Relaxed structures from a DFT study of a free-standing (111) film of 5 cation layers cut from polar orthorhombic (Pca21) ZrO2; polar axis c, 1×2 cell, with 3 × (F⁻ added on the positive face and O replaced by F on the negative face) per 92 Å² cell

They can include metastable forms, forms that only their symmetry keeps from distorting, and reference structures, such as a clean host or a free molecule. Many lattices were held, and may come from another functional. Learned potentials proposed many of the starting structures, and made any amorphous part.

A film (6 F, 77 O and 40 Zr atoms), relaxed in r2SCAN+rVV10:
123
Lattice="7.1749 0 0 7.1432 12.7555 0 0 0 28.4" pbc="T T F"
F 8.126 3.194 7.024
F 5.713 4.681 7.224
F 9.147 11.269 7.281
O 12.462 11.961 7.405
O 8.964 5.768 7.462
O 3.826 2.7 7.632
O 4.213 6.814 7.591
O 7.303 9.075 7.589
O 7.449 0.659 7.865
Zr 3.664 4.867 8.094
Zr 7.14 11.251 8.148
Zr 8.957 7.732 8.307
O 10.504 9.143 8.262
Zr 5.371 1.417 8.443
Zr 1.916 1.828 8.357
Zr 7.418 4.704 8.445
Zr 5.482 8.138 8.361
Zr 10.964 11.136 8.462
O 3.378 0.387 8.81
O 6.987 6.725 8.832
O 6.474 2.942 9.15
O 9.228 3.765 9.224
O 12.764 10.151 9.22
O 4.669 5.099 9.763
O 8.159 11.489 9.81
O 9.562 6.631 9.851
O 5.723 0.135 9.981
O 8.07 8.678 10.24
O 5.214 7.812 10.349
O 1.609 1.404 10.351
O 4.255 2.307 10.402
O 7.382 4.809 10.608
O 10.764 11.039 10.563
Zr 3.56 0.501 11.102
Zr 5.468 3.757 11.139
Zr 7.179 6.893 11.072
Zr 8.913 3.375 11.344
Zr 8.907 10.161 11.299
Zr 7.217 0.212 11.391
Zr 10.836 6.576 11.403
Zr 12.416 9.766 11.356
O 7.02 2.309 11.877
O 3.224 4.622 11.874
O 10.577 8.695 11.894
O 6.797 10.965 11.874
O 5.618 5.768 12.131
O 9.155 12.163 12.184
O 8.689 6.779 12.395
O 5.053 0.39 12.46
O 6.367 8.397 12.517
O 2.71 1.982 12.584
O 5.209 3.383 13.272
O 8.098 4.128 13.269
O 8.764 9.78 13.346
O 11.662 10.504 13.274
O 7.309 0.303 13.633
O 10.918 6.692 13.648
Zr 7.062 2.441 14.016
Zr 9.01 5.715 14.135
Zr 10.633 8.811 14.051
Zr 5.301 5.344 14.195
Zr 12.567 12.094 14.178
Zr 3.644 2.224 14.333
Zr 8.857 11.76 14.252
Zr 7.189 8.588 14.358
O 6.948 6.51 14.535
O 3.362 0.141 14.61
O 3.419 4.297 14.865
O 6.972 10.675 14.895
O 5.526 1.403 15.093
O 9.083 7.78 15.088
O 1.573 2.238 15.201
O 5.149 8.606 15.207
O 6.406 3.992 15.457
O 9.984 10.383 15.48
O 4.653 6.048 16.232
O 8.172 12.441 16.245
O 8.802 5.438 16.283
O 12.376 11.823 16.322
O 3.696 2.304 16.623
O 7.259 8.669 16.632
Zr 3.478 4.471 16.976
Zr 7.041 10.829 16.999
Zr 1.805 1.359 17.054
Zr 5.382 7.704 17.113
Zr 5.271 1.028 17.218
Zr 8.837 7.385 17.23
Zr 7.182 4.276 17.269
Zr 10.761 10.64 17.284
O 6.973 2.127 17.409
O 10.536 8.514 17.412
O 10.522 12.694 17.842
O 6.987 6.296 17.877
O 9.049 3.439 17.992
O 12.62 9.819 18.002
O 5.18 4.111 18.13
O 8.764 10.537 18.157
O 10.076 6.031 18.415
O 13.626 12.408 18.457
O 1.611 1.116 19.207
O 5.193 7.507 19.215
O 8.167 8.111 19.226
O 4.627 1.662 19.256
O 7.262 4.329 19.597
O 10.879 10.782 19.641
Zr 3.384 0.103 19.946
Zr 8.785 3.015 20.046
Zr 5.344 3.458 20.042
Zr 7.04 6.446 20.062
Zr 12.361 9.347 20.06
Zr 8.911 9.82 20.053
Zr 7.143 0.006 20.264
Zr 10.613 6.347 20.301
O 3.325 4.025 20.377
O 6.869 10.471 20.432
O 6.942 2.063 20.796
O 5.31 5.478 20.843
O 10.5 8.502 20.778
O 8.886 11.896 20.84
O 8.757 6.121 21.033
F 12.316 12.563 21.135
F 2.784 1.634 21.341
F 6.346 8.034 21.376

A film (6 F, 77 O and 40 Zr atoms), relaxed in r2SCAN+rVV10:
123
Lattice="7.1749 0 0 7.1432 12.7555 0 0 0 28.3" pbc="T T F"
F 8.138 3.187 6.982
F 5.712 4.61 7.165
F 4.422 6.68 7.371
O 9.106 11.151 7.362
O 12.447 11.999 7.373
O 9.077 5.792 7.481
O 7.236 8.984 7.512
O 3.797 2.659 7.557
O 7.402 0.679 7.827
Zr 3.648 4.682 8.033
O 10.608 8.931 8.133
Zr 7.227 11.26 8.077
Zr 5.37 1.319 8.349
Zr 1.897 1.767 8.324
Zr 8.859 7.776 8.298
Zr 5.511 8.199 8.346
Zr 10.861 11.098 8.302
Zr 7.415 4.669 8.41
O 3.392 0.393 8.774
O 6.952 6.682 8.767
O 6.379 2.948 9.097
O 9.211 3.722 9.162
O 12.756 10.124 9.164
O 4.572 5.105 9.684
O 9.459 6.709 9.878
O 8.017 11.558 9.852
O 5.628 0.254 10.017
O 7.996 8.735 10.144
O 1.573 1.379 10.301
O 5.205 7.797 10.299
O 10.681 11.004 10.434
O 4.07 2.414 10.471
O 7.381 4.798 10.539
Zr 7.173 6.888 11.031
Zr 3.536 0.51 11.055
Zr 5.453 3.749 11.091
Zr 8.931 3.355 11.314
Zr 12.37 9.779 11.289
Zr 8.866 10.189 11.261
Zr 7.182 0.221 11.37
Zr 10.801 6.601 11.358
O 6.994 2.326 11.813
O 10.545 8.706 11.83
O 3.139 4.69 11.89
O 6.703 10.998 11.895
O 5.599 5.746 12.048
O 9.147 12.151 12.144
O 8.634 6.843 12.391
O 4.978 0.443 12.467
O 6.326 8.405 12.453
O 2.603 1.965 12.594
O 5.176 3.373 13.212
O 8.048 4.14 13.218
O 11.586 10.525 13.212
O 8.732 9.777 13.291
O 7.292 0.31 13.582
O 10.912 6.706 13.587
Zr 7.045 2.442 13.968
Zr 10.606 8.813 14.001
Zr 5.277 5.335 14.137
Zr 8.998 5.705 14.075
Zr 12.546 12.08 14.125
Zr 8.836 11.755 14.215
Zr 3.63 2.205 14.292
Zr 7.166 8.574 14.293
O 6.911 6.505 14.487
O 3.326 0.138 14.606
O 3.401 4.289 14.806
O 6.951 10.666 14.84
O 9.064 7.769 15.036
O 5.516 1.389 15.05
O 1.54 2.255 15.172
O 5.124 8.616 15.15
O 6.365 3.982 15.405
O 9.945 10.37 15.435
O 8.778 5.425 16.218
O 4.622 6.045 16.169
O 8.134 12.438 16.195
O 12.353 11.805 16.265
O 3.679 2.297 16.566
O 7.237 8.658 16.571
Zr 3.457 4.461 16.919
Zr 7.018 10.815 16.945
Zr 1.785 1.349 17.002
Zr 5.36 7.696 17.052
Zr 5.253 1.014 17.164
Zr 7.162 4.262 17.213
Zr 8.815 7.374 17.171
Zr 10.74 10.629 17.234
O 6.949 2.12 17.369
O 10.515 8.504 17.358
O 6.966 6.285 17.816
O 10.501 12.684 17.788
O 9.032 3.429 17.938
O 12.6 9.807 17.948
O 5.157 4.108 18.074
O 8.742 10.529 18.103
O 10.051 6.02 18.356
O 13.599 12.394 18.405
O 1.589 1.104 19.152
O 4.602 1.655 19.202
O 5.172 7.495 19.154
O 8.144 8.102 19.167
O 7.241 4.319 19.538
O 10.858 10.771 19.584
Zr 3.363 0.093 19.892
Zr 8.764 3.006 19.991
Zr 5.323 3.448 19.985
Zr 7.019 6.436 20.001
Zr 12.341 9.334 20.004
Zr 8.888 9.809 19.998
Zr 10.591 6.335 20.242
Zr 14.265 12.75 20.209
O 3.304 4.016 20.323
O 6.847 10.46 20.378
O 6.92 2.053 20.74
O 10.479 8.49 20.721
O 5.29 5.469 20.785
O 8.865 11.884 20.785
O 8.736 6.112 20.974
F 12.295 12.554 21.08
F 2.761 1.624 21.286
F 6.324 8.022 21.318

A film (6 F, 77 O and 40 Zr atoms), relaxed in r2SCAN+rVV10:
123
Lattice="7.1749 0 0 7.1432 12.7555 0 0 0 28.3" pbc="T T F"
F 8.117 3.185 6.995
F 5.702 4.676 7.197
F 9.138 11.262 7.244
O 8.958 5.754 7.436
O 12.452 11.949 7.372
O 3.816 2.69 7.601
O 4.193 6.806 7.572
O 7.295 9.064 7.558
O 7.439 0.649 7.831
Zr 3.654 4.85 8.065
Zr 7.13 11.238 8.114
O 10.49 9.135 8.238
Zr 1.905 1.817 8.326
Zr 8.951 7.719 8.28
Zr 5.473 8.127 8.333
Zr 5.364 1.406 8.414
Zr 7.41 4.694 8.417
Zr 10.953 11.127 8.428
O 3.369 0.378 8.78
O 6.976 6.714 8.799
O 6.465 2.933 9.12
O 9.218 3.754 9.196
O 12.754 10.139 9.186
O 4.651 5.089 9.74
O 9.534 6.624 9.837
O 8.152 11.478 9.773
O 5.717 0.125 9.948
O 8.051 8.672 10.21
O 1.597 1.394 10.32
O 5.204 7.8 10.319
O 4.249 2.298 10.372
O 10.756 11.031 10.529
O 7.371 4.799 10.579
Zr 7.173 6.885 11.043
Zr 3.55 0.492 11.071
Zr 5.461 3.747 11.114
Zr 8.901 3.364 11.317
Zr 12.406 9.757 11.321
Zr 8.897 10.154 11.262
Zr 7.208 0.204 11.364
Zr 10.827 6.564 11.376
O 6.787 10.954 11.839
O 7.011 2.299 11.852
O 3.206 4.616 11.853
O 10.564 8.686 11.857
O 5.609 5.758 12.104
O 9.145 12.152 12.151
O 5.045 0.377 12.425
O 8.67 6.777 12.381
O 6.354 8.387 12.485
O 2.703 1.972 12.551
O 5.2 3.375 13.246
O 8.082 4.121 13.242
O 11.647 10.495 13.239
O 8.757 9.77 13.313
O 7.302 0.291 13.602
O 10.908 6.684 13.615
Zr 7.053 2.429 13.997
Zr 10.616 8.805 14.01
Zr 9 5.699 14.11
Zr 12.559 12.082 14.144
Zr 5.289 5.332 14.17
Zr 8.85 11.748 14.225
Zr 3.638 2.214 14.302
Zr 7.186 8.578 14.315
O 6.93 6.504 14.522
O 3.352 0.131 14.579
O 3.407 4.285 14.837
O 6.961 10.66 14.856
O 5.515 1.386 15.053
O 9.075 7.767 15.056
O 1.568 2.226 15.166
O 5.141 8.596 15.157
O 6.397 3.99 15.44
O 9.973 10.371 15.461
O 4.609 6.042 16.201
O 8.162 12.422 16.215
O 8.794 5.421 16.265
O 12.36 11.797 16.28
O 3.701 2.304 16.583
O 7.247 8.661 16.599
Zr 1.814 1.342 17.026
Zr 3.462 4.441 16.956
Zr 5.353 7.706 17.028
Zr 7.027 10.821 16.962
Zr 5.26 1 17.192
Zr 8.829 7.381 17.183
Zr 7.188 4.232 17.256
Zr 10.741 10.661 17.275
O 6.96 2.117 17.359
O 10.527 8.499 17.376
O 6.952 6.292 17.812
O 10.518 12.698 17.82
O 9.052 3.406 17.976
O 12.599 9.794 17.969
O 5.185 4.143 18.129
O 8.742 10.498 18.131
O 10.038 6.032 18.396
O 13.598 12.37 18.415
O 1.537 1.054 19.126
O 4.661 1.686 19.173
O 5.166 7.458 19.171
O 8.17 8.048 19.224
O 7.281 4.381 19.637
O 10.852 10.745 19.636
Zr 6.949 6.453 19.92
Zr 3.346 0.2 20.016
Zr 5.326 3.443 20.028
Zr 12.337 9.364 20.014
Zr 8.909 9.818 20.028
Zr 1.645 2.905 20.089
Zr 10.708 6.348 20.215
Zr 14.272 12.741 20.22
O 3.303 4.16 20.329
O 6.843 10.436 20.383
O 6.912 2.058 20.753
O 5.317 5.515 20.835
O 10.49 8.437 20.752
O 8.846 11.845 20.815
F 8.739 6.189 21.099
F 12.333 12.541 21.1
O 2.797 1.68 21.21
F 6.343 8.008 21.305
